Relaxed structures: bilayer Pt2TlSe3

The layers stand free in vacuum.

One layer alone (4 Pt, 6 Se and 2 Tl atoms), relaxed in r2SCAN+rVV10:
12
Lattice="7.3918 0 0 -3.6959 6.4015 0 0 0 25.92" pbc="T T F"
Tl 0 4.268 13.82
Se 1.875 1.082 14.589
Se 5.517 1.082 14.589
Se 3.696 4.237 14.589
Pt 0 0 15.867
Pt 3.696 0 15.867
Pt -1.848 3.201 15.867
Pt 1.848 3.201 15.867
Se 0 2.165 17.146
Se -1.821 5.319 17.146
Se 1.821 5.319 17.146
Tl 3.696 2.134 17.916
